Relaxed structures: amorphous La0.6Al0.4O1.09N0.27 on 4H-SiC

The learned potential PET-MAD made the insulator by melting and quenching. DFT then relaxed each cell, the stacks only partly.

A periodic stack with two interfaces, and hydrogen caps where the channel is cut (Al17C120H24La25N14O54Si120), relaxed in r2SCAN:
374
Lattice="9.2284 5.328 0 -9.2284 5.328 0 0 0 46.6173" pbc="T T T"
Si -4.604 2.663 0.033
Si -3.076 5.351 0.045
Si -1.54 7.982 0.017
Si 0.002 5.319 0.108
Si 9.215 5.329 0.07
Si 1.533 7.993 0.07
C -3.063 1.781 0.602
C -0.007 1.787 0.633
C -4.62 4.449 0.625
C -1.543 4.441 0.644
C 1.552 4.438 0.612
C 4.61 4.46 0.59
C -6.139 7.095 0.59
C -3.079 7.119 0.621
C 3.081 7.112 0.609
C -1.548 9.757 0.611
C -0.001 7.101 0.663
C 1.532 9.762 0.658
Si -3.07 1.775 2.499
Si -0.006 1.782 2.512
Si -7.689 4.439 2.533
Si -4.618 4.444 2.519
Si -1.54 4.434 2.526
Si 1.546 4.435 2.508
Si 4.613 4.445 2.485
Si 7.684 4.436 2.509
Si -6.15 7.102 2.495
Si -3.078 7.108 2.516
Si -0.001 7.104 2.542
Si 3.081 7.101 2.511
C -1.538 0.888 3.142
C 1.538 0.888 3.142
C -6.152 3.552 3.142
C -3.076 3.552 3.142
C 0 3.552 3.142
C 3.076 3.552 3.142
C 6.152 3.552 3.142
C -4.614 6.216 3.142
C -1.538 6.216 3.142
C 1.538 6.216 3.142
C 4.614 6.216 3.142
C 0 8.88 3.142
Si -1.538 0.888 5.036
Si 1.538 0.888 5.036
Si -6.152 3.552 5.036
Si -3.076 3.552 5.036
Si 0 3.552 5.036
Si 3.076 3.552 5.036
Si 6.152 3.552 5.036
Si -4.614 6.216 5.036
Si -1.538 6.216 5.036
Si 1.538 6.216 5.036
Si 4.614 6.216 5.036
Si 0 8.88 5.036
C -3.076 1.776 5.666
C 0 1.776 5.666
C 3.076 1.776 5.666
C -7.69 4.44 5.666
C -4.614 4.44 5.666
C -1.538 4.44 5.666
C 1.538 4.44 5.666
C 4.614 4.44 5.666
C 7.69 4.44 5.666
C -3.076 7.104 5.666
C 0 7.104 5.666
C 3.076 7.104 5.666
Si -3.076 1.776 7.554
Si 0 1.776 7.554
Si 3.076 1.776 7.554
Si -7.69 4.44 7.554
Si -4.614 4.44 7.554
Si -1.538 4.44 7.554
Si 1.538 4.44 7.554
Si 4.614 4.44 7.554
Si 7.69 4.44 7.554
Si -3.076 7.104 7.554
Si 0 7.104 7.554
Si 3.076 7.104 7.554
C 0 0 8.178
C -4.614 2.664 8.178
C -1.538 2.664 8.178
C 1.538 2.664 8.178
C 4.614 2.664 8.178
C -6.152 5.328 8.178
C -3.076 5.328 8.178
C 0 5.328 8.178
C 3.076 5.328 8.178
C 6.152 5.328 8.178
C -1.538 7.992 8.178
C 1.538 7.992 8.178
Si 0 0 10.071
Si -4.614 2.664 10.071
Si -1.538 2.664 10.071
Si 1.538 2.664 10.071
Si 4.614 2.664 10.071
Si -6.152 5.328 10.071
Si -3.076 5.328 10.071
Si 0 5.328 10.071
Si 3.076 5.328 10.071
Si 6.152 5.328 10.071
Si -1.538 7.992 10.071
Si 1.538 7.992 10.071
C -3.076 1.776 10.702
C 0 1.776 10.702
C 3.076 1.776 10.702
C -7.69 4.44 10.702
C -4.614 4.44 10.702
C -1.538 4.44 10.702
C 1.538 4.44 10.702
C 4.614 4.44 10.702
C 7.69 4.44 10.702
C -3.076 7.104 10.702
C 0 7.104 10.702
C 3.076 7.104 10.702
H -3.076 1.776 11.772
H 0 1.776 11.772
H 3.076 1.776 11.772
H -7.69 4.44 11.772
H -4.614 4.44 11.772
H -1.538 4.44 11.772
H 1.538 4.44 11.772
H 4.614 4.44 11.772
H 7.69 4.44 11.772
H -3.076 7.104 11.772
H 0 7.104 11.772
H 3.076 7.104 11.772
H -3.076 1.776 15.632
H 0 1.776 15.632
H 3.076 1.776 15.632
H -7.69 4.44 15.632
H -4.614 4.44 15.632
H -1.538 4.44 15.632
H 1.538 4.44 15.632
H 4.614 4.44 15.632
H 7.69 4.44 15.632
H -3.076 7.104 15.632
H 0 7.104 15.632
H 3.076 7.104 15.632
C -3.076 1.776 16.702
C 0 1.776 16.702
C 3.076 1.776 16.702
C -7.69 4.44 16.702
C -4.614 4.44 16.702
C -1.538 4.44 16.702
C 1.538 4.44 16.702
C 4.614 4.44 16.702
C 7.69 4.44 16.702
C -3.076 7.104 16.702
C 0 7.104 16.702
C 3.076 7.104 16.702
Si 0 0 17.333
Si -4.614 2.664 17.333
Si -1.538 2.664 17.333
Si 1.538 2.664 17.333
Si 4.614 2.664 17.333
Si -6.152 5.328 17.333
Si -3.076 5.328 17.333
Si 0 5.328 17.333
Si 3.076 5.328 17.333
Si 6.152 5.328 17.333
Si -1.538 7.992 17.333
Si 1.538 7.992 17.333
C 0 0 19.227
C -4.614 2.664 19.227
C -1.538 2.664 19.227
C 1.538 2.664 19.227
C 4.614 2.664 19.227
C -6.152 5.328 19.227
C -3.076 5.328 19.227
C 0 5.328 19.227
C 3.076 5.328 19.227
C 6.152 5.328 19.227
C -1.538 7.992 19.227
C 1.538 7.992 19.227
Si -3.076 1.776 19.85
Si 0 1.776 19.85
Si 3.076 1.776 19.85
Si -7.69 4.44 19.85
Si -4.614 4.44 19.85
Si -1.538 4.44 19.85
Si 1.538 4.44 19.85
Si 4.614 4.44 19.85
Si 7.69 4.44 19.85
Si -3.076 7.104 19.85
Si 0 7.104 19.85
Si 3.076 7.104 19.85
C -3.076 1.776 21.738
C 0 1.776 21.738
C 3.076 1.776 21.738
C -7.69 4.44 21.738
C -4.614 4.44 21.738
C -1.538 4.44 21.738
C 1.538 4.44 21.738
C 4.614 4.44 21.738
C 7.69 4.44 21.738
C -3.076 7.104 21.738
C 0 7.104 21.738
C 3.076 7.104 21.738
Si -1.538 0.888 22.369
Si 1.538 0.888 22.369
Si -6.152 3.552 22.369
Si -3.076 3.552 22.369
Si 0 3.552 22.369
Si 3.076 3.552 22.369
Si 6.152 3.552 22.369
Si -4.614 6.216 22.369
Si -1.538 6.216 22.369
Si 1.538 6.216 22.369
Si 4.614 6.216 22.369
Si 0 8.88 22.369
C -1.538 0.888 24.262
C 1.538 0.888 24.262
C -6.152 3.552 24.262
C -3.076 3.552 24.262
C 0 3.552 24.262
C 3.076 3.552 24.262
C 6.152 3.552 24.262
C -4.614 6.216 24.262
C -1.538 6.216 24.262
C 1.538 6.216 24.262
C 4.614 6.216 24.262
C 0 8.88 24.262
Si 4.62 4.455 24.838
Si -3.066 7.094 24.814
Si 0.008 1.784 24.911
Si 3.066 1.771 24.856
Si -4.618 4.424 24.892
Si -1.547 4.432 24.928
Si 1.526 4.446 24.943
Si 0.003 7.094 24.916
Si 3.069 7.107 24.913
Si 6.155 7.101 24.92
Si -1.521 9.771 24.895
Si 1.537 9.758 24.905
C 4.639 4.459 26.745
C -3.073 7.091 26.686
C 0.043 1.786 26.795
C -4.635 4.415 26.758
C -1.587 4.42 26.837
C 1.535 4.456 26.848
C -6.15 7.097 26.8
C -0.022 7.069 26.792
C 3.073 7.109 26.799
C 6.154 7.074 26.825
C -1.497 9.757 26.769
C 1.536 9.752 26.792
Si 4.631 2.673 26.923
Si -1.519 2.619 27.41
Si -9.199 5.337 27.412
Si -6.153 5.289 27.408
Si -3.154 5.344 27.391
Si 3.094 5.341 27.409
Si 6.217 5.282 27.437
Si -1.548 7.966 27.375
Si 1.496 7.959 27.434
Si 4.611 7.985 27.466
Si 1.578 2.706 27.554
Si -0.067 5.314 27.578
O -1.793 7.879 28.947
O 6.292 5.114 29.045
O 3.324 5.315 29.016
O -6.143 5.357 29.028
O -3.402 5.564 28.992
O 0.056 0.13 29.084
O -1.373 2.463 29.065
O -4.616 2.705 29.103
O 1.42 7.967 29.063
N 1.687 2.651 29.268
N -0.236 5.223 29.26
Al 0.162 1.795 29.81
La -4.981 7.22 30.129
La -2.109 4.318 30.393
La 1.599 5.043 30.526
La 2.773 8.937 30.557
La -1.089 9.181 30.567
La 5.024 6.104 30.685
O -0.068 1.897 31.555
O -3.014 7.462 31.659
O -3.389 2.625 31.834
O 3.003 6.896 31.819
N 3.802 3.708 31.915
O -5.56 5.747 31.984
O 0.766 8.918 32.191
N 6.818 4.913 32.366
Al 5.551 3.578 32.569
O -1.777 4.532 32.77
La 2.08 2.257 32.905
O 0.983 4.582 32.923
La -1.841 1.829 33.196
La -3.503 5.929 33.418
La 2.881 5.653 33.85
La -6.511 3.909 33.852
Al -0.474 4.75 33.928
La -0.664 8.749 34.087
O -3.556 8.169 34.233
O -8.154 5.133 34.665
O -0.792 6.352 34.663
N 2.683 3.155 34.995
N -0.577 3.278 35.096
O -4.955 5.214 35.103
Al 4.451 3.53 35.381
N 4.764 5.368 35.44
N 2.116 7.551 35.423
Al 1.112 2.995 35.866
O -0.639 8.927 36.448
Al -1.014 3.634 36.912
O 4.943 2.862 36.961
La 0.216 6.745 36.962
La 3.848 6.942 36.999
O 0.943 1.719 37.14
O 0.82 4.305 37.115
La -7.651 4.754 37.06
La -4.098 5.861 37.208
La 6.559 4.565 37.354
O -4.248 3.556 37.46
O -1.705 5.161 37.513
N -1.684 2.31 38.053
La 2.782 3.336 38.441
O 4.264 5.136 38.487
O -5.96 6.181 38.529
Al -0.13 1.54 38.626
O 2.047 7.725 38.643
Al -3.216 3.036 38.76
O -8.929 5.174 38.976
O -1.633 7.31 39.03
Al -1.534 5.566 39.303
O 6.903 4.775 39.541
O 0.742 2.355 39.945
O -2.909 4.543 39.856
N 4.906 7.638 40.145
N -0.095 5.163 40.248
Al 3.003 7.744 40.161
La -0.682 8.823 40.412
La 4.999 5.151 40.635
O 3.419 3.436 40.652
La -6.707 6.191 40.825
Al -0.117 3.471 41.045
O 2.51 9.141 41.147
Al -3.199 3.354 41.211
O 2.57 6.451 41.43
O -1.63 2.614 41.584
Al 0.89 5.77 41.646
O -2.455 9.205 42.196
N 0.779 4.112 42.571
O -5.358 6.86 42.609
O 0.128 7.101 42.615
O -3.826 3.938 42.726
O -8.296 5.788 42.654
La 3.083 3.743 43.273
La 7.716 5.818 43.307
La -3.258 7.104 43.277
La 2.959 8.48 43.275
Al 0.077 3.677 44.185
Al -3.12 3.659 44.303
Al -7.723 6.162 44.257
Al 0.029 7.032 44.337
N -1.523 2.851 44.777
N 1.474 2.598 44.861
O 4.696 2.722 44.948
O -6.368 5.214 44.947
O 3.042 5.402 44.907
O 6.26 5.383 44.936
O -4.52 2.793 44.997
O -3.081 5.291 45.003
O -0.001 5.357 45.025
O -1.425 7.802 44.978
O 1.4 7.909 45.022
O 0.076 0.053 45.051
Si -1.528 2.672 46.547
Si 3.081 5.346 46.525
Si 6.152 5.336 46.548
Si 1.549 2.654 46.593
Si 4.623 2.691 46.575
Si -6.168 5.307 46.608

A periodic stack with two interfaces, and hydrogen caps where the channel is cut (Al17C120H24La25N14O54Si120), relaxed in r2SCAN:
374
Lattice="9.2284 5.328 0 -9.2284 5.328 0 0 0 47.254" pbc="T T T"
Si -1.58 2.597 0.013
Si 4.602 7.994 0.027
Si -6.168 5.341 0.124
Si 0.019 5.378 0.058
Si 0.017 0.012 0.155
C -1.542 4.44 0.546
C -3.1 7.121 0.495
C 3.028 1.794 0.635
C -4.604 4.446 0.634
C 1.529 4.438 0.603
C 4.592 4.439 0.593
C 3.068 7.084 0.581
C 6.11 7.08 0.636
C -0.029 1.782 0.681
C 7.686 4.443 0.661
C -0.002 7.138 0.654
C 1.547 9.759 0.691
Si -0.002 1.783 2.534
Si 3.066 1.785 2.513
Si -4.603 4.442 2.514
Si -1.543 4.44 2.479
Si 1.541 4.436 2.498
Si 4.61 4.441 2.491
Si 7.684 4.437 2.524
Si -3.081 7.106 2.459
Si -0.001 7.114 2.521
Si 3.074 7.093 2.497
Si 6.144 7.095 2.511
Si 1.54 9.76 2.549
C -1.538 0.888 3.142
C 1.538 0.888 3.142
C -6.152 3.552 3.142
C -3.076 3.552 3.142
C 0 3.552 3.142
C 3.076 3.552 3.142
C 6.152 3.552 3.142
C -4.614 6.216 3.142
C -1.538 6.216 3.142
C 1.538 6.216 3.142
C 4.614 6.216 3.142
C 0 8.88 3.142
Si -1.538 0.888 5.036
Si 1.538 0.888 5.036
Si -6.152 3.552 5.036
Si -3.076 3.552 5.036
Si 0 3.552 5.036
Si 3.076 3.552 5.036
Si 6.152 3.552 5.036
Si -4.614 6.216 5.036
Si -1.538 6.216 5.036
Si 1.538 6.216 5.036
Si 4.614 6.216 5.036
Si 0 8.88 5.036
C -3.076 1.776 5.666
C 0 1.776 5.666
C 3.076 1.776 5.666
C -7.69 4.44 5.666
C -4.614 4.44 5.666
C -1.538 4.44 5.666
C 1.538 4.44 5.666
C 4.614 4.44 5.666
C 7.69 4.44 5.666
C -3.076 7.104 5.666
C 0 7.104 5.666
C 3.076 7.104 5.666
Si -3.076 1.776 7.554
Si 0 1.776 7.554
Si 3.076 1.776 7.554
Si -7.69 4.44 7.554
Si -4.614 4.44 7.554
Si -1.538 4.44 7.554
Si 1.538 4.44 7.554
Si 4.614 4.44 7.554
Si 7.69 4.44 7.554
Si -3.076 7.104 7.554
Si 0 7.104 7.554
Si 3.076 7.104 7.554
C 0 0 8.178
C -4.614 2.664 8.178
C -1.538 2.664 8.178
C 1.538 2.664 8.178
C 4.614 2.664 8.178
C -6.152 5.328 8.178
C -3.076 5.328 8.178
C 0 5.328 8.178
C 3.076 5.328 8.178
C 6.152 5.328 8.178
C -1.538 7.992 8.178
C 1.538 7.992 8.178
Si 0 0 10.071
Si -4.614 2.664 10.071
Si -1.538 2.664 10.071
Si 1.538 2.664 10.071
Si 4.614 2.664 10.071
Si -6.152 5.328 10.071
Si -3.076 5.328 10.071
Si 0 5.328 10.071
Si 3.076 5.328 10.071
Si 6.152 5.328 10.071
Si -1.538 7.992 10.071
Si 1.538 7.992 10.071
C -3.076 1.776 10.702
C 0 1.776 10.702
C 3.076 1.776 10.702
C -7.69 4.44 10.702
C -4.614 4.44 10.702
C -1.538 4.44 10.702
C 1.538 4.44 10.702
C 4.614 4.44 10.702
C 7.69 4.44 10.702
C -3.076 7.104 10.702
C 0 7.104 10.702
C 3.076 7.104 10.702
H -3.076 1.776 11.772
H 0 1.776 11.772
H 3.076 1.776 11.772
H -7.69 4.44 11.772
H -4.614 4.44 11.772
H -1.538 4.44 11.772
H 1.538 4.44 11.772
H 4.614 4.44 11.772
H 7.69 4.44 11.772
H -3.076 7.104 11.772
H 0 7.104 11.772
H 3.076 7.104 11.772
H -3.076 1.776 15.632
H 0 1.776 15.632
H 3.076 1.776 15.632
H -7.69 4.44 15.632
H -4.614 4.44 15.632
H -1.538 4.44 15.632
H 1.538 4.44 15.632
H 4.614 4.44 15.632
H 7.69 4.44 15.632
H -3.076 7.104 15.632
H 0 7.104 15.632
H 3.076 7.104 15.632
C -3.076 1.776 16.702
C 0 1.776 16.702
C 3.076 1.776 16.702
C -7.69 4.44 16.702
C -4.614 4.44 16.702
C -1.538 4.44 16.702
C 1.538 4.44 16.702
C 4.614 4.44 16.702
C 7.69 4.44 16.702
C -3.076 7.104 16.702
C 0 7.104 16.702
C 3.076 7.104 16.702
Si 0 0 17.333
Si -4.614 2.664 17.333
Si -1.538 2.664 17.333
Si 1.538 2.664 17.333
Si 4.614 2.664 17.333
Si -6.152 5.328 17.333
Si -3.076 5.328 17.333
Si 0 5.328 17.333
Si 3.076 5.328 17.333
Si 6.152 5.328 17.333
Si -1.538 7.992 17.333
Si 1.538 7.992 17.333
C 0 0 19.227
C -4.614 2.664 19.227
C -1.538 2.664 19.227
C 1.538 2.664 19.227
C 4.614 2.664 19.227
C -6.152 5.328 19.227
C -3.076 5.328 19.227
C 0 5.328 19.227
C 3.076 5.328 19.227
C 6.152 5.328 19.227
C -1.538 7.992 19.227
C 1.538 7.992 19.227
Si -3.076 1.776 19.85
Si 0 1.776 19.85
Si 3.076 1.776 19.85
Si -7.69 4.44 19.85
Si -4.614 4.44 19.85
Si -1.538 4.44 19.85
Si 1.538 4.44 19.85
Si 4.614 4.44 19.85
Si 7.69 4.44 19.85
Si -3.076 7.104 19.85
Si 0 7.104 19.85
Si 3.076 7.104 19.85
C -3.076 1.776 21.738
C 0 1.776 21.738
C 3.076 1.776 21.738
C -7.69 4.44 21.738
C -4.614 4.44 21.738
C -1.538 4.44 21.738
C 1.538 4.44 21.738
C 4.614 4.44 21.738
C 7.69 4.44 21.738
C -3.076 7.104 21.738
C 0 7.104 21.738
C 3.076 7.104 21.738
Si -1.538 0.888 22.369
Si 1.538 0.888 22.369
Si -6.152 3.552 22.369
Si -3.076 3.552 22.369
Si 0 3.552 22.369
Si 3.076 3.552 22.369
Si 6.152 3.552 22.369
Si -4.614 6.216 22.369
Si -1.538 6.216 22.369
Si 1.538 6.216 22.369
Si 4.614 6.216 22.369
Si 0 8.88 22.369
C -1.538 0.888 24.262
C 1.538 0.888 24.262
C -6.152 3.552 24.262
C -3.076 3.552 24.262
C 0 3.552 24.262
C 3.076 3.552 24.262
C 6.152 3.552 24.262
C -4.614 6.216 24.262
C -1.538 6.216 24.262
C 1.538 6.216 24.262
C 4.614 6.216 24.262
C 0 8.88 24.262
Si -1.548 4.436 24.84
Si -0.001 7.11 24.846
Si 0.002 1.761 24.932
Si -7.679 4.439 24.89
Si -4.613 4.448 24.904
Si 1.551 4.43 24.855
Si 4.62 4.439 24.911
Si 7.684 4.446 24.931
Si -6.147 7.098 24.926
Si -3.081 7.112 24.905
Si 3.084 7.105 24.876
Si 6.15 7.093 24.878
C -1.543 4.431 26.744
C 3.089 7.097 26.739
C 6.144 7.093 26.735
C -7.654 4.418 26.762
C 1.564 4.416 26.802
C 4.617 4.433 26.794
C -4.585 4.454 26.8
C -6.13 7.097 26.829
C -3.061 7.122 26.772
C 0.012 7.1 26.767
C 0.007 1.754 26.871
C 7.699 4.449 26.867
Si 0.006 5.305 27.002
Si -4.602 2.671 27.358
Si -1.587 2.654 27.391
Si -6.12 5.32 27.447
Si 3.097 5.339 27.411
Si 6.125 5.348 27.448
Si -3.054 5.378 27.429
Si 1.576 7.966 27.368
Si 1.573 2.636 27.493
Si -4.58 7.992 27.499
Si -1.543 7.98 27.462
Si 0.066 10.592 27.469
O -1.788 2.771 28.982
O -2.913 5.419 29.028
O 3.084 5.45 29.035
O 4.601 7.904 28.99
O 1.536 7.964 29.006
O 1.606 2.692 29.116
O -6.181 5.208 29.1
O 5.936 5.476 29.108
O -1.395 7.922 29.055
O -4.503 7.998 29.106
O 0.333 10.443 29.119
Al 4.43 6.295 29.773
Al 1.792 9.5 29.83
La 0.075 6.082 30.349
La -0.194 1.865 30.395
La -3.268 3.984 30.676
La -2.427 9.097 30.846
La 3.416 2.116 30.993
O -1.071 4.083 31.253
O 4.354 6.857 31.393
O 2.334 9.108 31.453
O 4.528 3.869 31.773
O 8.406 5.24 31.832
N -1.074 7.264 31.798
O 1.321 5.532 32.233
N 1.193 2.097 32.317
Al 3.574 8.137 32.328
O -3.946 6.257 32.447
Al -2.31 6.826 33.028
Al -0.01 0.885 33.092
N -4.196 3.539 33.178
La -0.084 4.091 33.362
La 3.427 5.119 33.447
La 0.52 8.233 33.491
O 2.734 7.423 33.651
Al -3.977 5.177 33.923
N -1.27 1.928 33.993
O -2.135 5.298 34.077
Al -3.058 2.369 34.169
N -2.312 8.194 34.2
O -8.78 5.145 34.418
O 5.263 6.173 34.502
La 7.206 4.956 35.173
O 1.086 7.596 35.634
O 2.353 4.449 35.72
N -4.199 5.809 35.714
Al -3.051 7.363 35.669
O -3.18 3.125 35.781
La 3.503 8.244 35.815
La 0.47 2.014 35.907
O -0.625 4.049 36.142
Al -2.311 4.757 36.105
O -1.739 6.54 36.593
O 5.791 3.497 36.651
La 0.585 5.997 37.034
N -0.794 0.728 37.261
La 3.836 4.491 37.603
Al -4.566 5.492 37.627
N 4.035 6.854 37.745
O -2.905 4.471 37.852
N -6.022 4.403 38.003
La -2.708 2.064 38.123
O 1.196 7.764 38.535
La -2.074 8.203 38.539
La -8.295 4.93 38.822
Al 2.98 7.986 38.784
N -3.951 6.647 39.009
O 2.413 3.939 39.43
Al -2.612 5.386 39.376
O -1.021 6.102 39.512
O 5.789 4.449 39.588
O -1.262 1.956 40.19
O -0.539 9.07 40.274
O -3.098 4.067 40.436
O 2.85 8.064 40.554
O -7.362 6.105 40.743
La 1.053 2.912 40.936
La 4.396 3.096 40.965
La 0.589 7.16 40.989
La -5.299 4.805 41.167
Al -2.073 3.031 41.367
La 7.302 5.244 41.477
O -0.708 3.851 42.086
O -3.991 6.668 42.066
O -2.896 2.017 42.51
O 5.539 4.263 42.647
O 2.598 3.181 42.983
O -0.013 6.854 43.16
O -5.617 4.488 43.375
O 8.622 4.993 43.354
La -7.678 5.906 44.076
La 4.913 6.259 44.069
La -3.237 7.434 44.073
La -1.011 4.038 44.385
Al 2.77 3.515 44.748
Al 0.167 7.22 44.848
Al -4.808 4.422 44.924
Al 7.913 4.636 44.946
N -3.2 5.259 45.342
N 1.356 2.645 45.459
O 4.256 2.728 45.537
O 3.078 5.152 45.496
N 6.261 5.192 45.495
N -1.317 8.147 45.459
O -4.682 2.773 45.613
O 1.533 8.002 45.602
O -1.664 2.44 45.657
O -6.14 5.284 45.739
O 0.084 5.609 45.664
O -9.154 5.327 45.78
Si -3.09 5.324 47.092
Si 1.45 2.651 47.176
Si 4.529 2.678 47.211
Si 3.058 5.302 47.188
Si 6.153 5.301 47.199
Si -1.515 8.03 47.195
Si 1.548 8.011 47.241
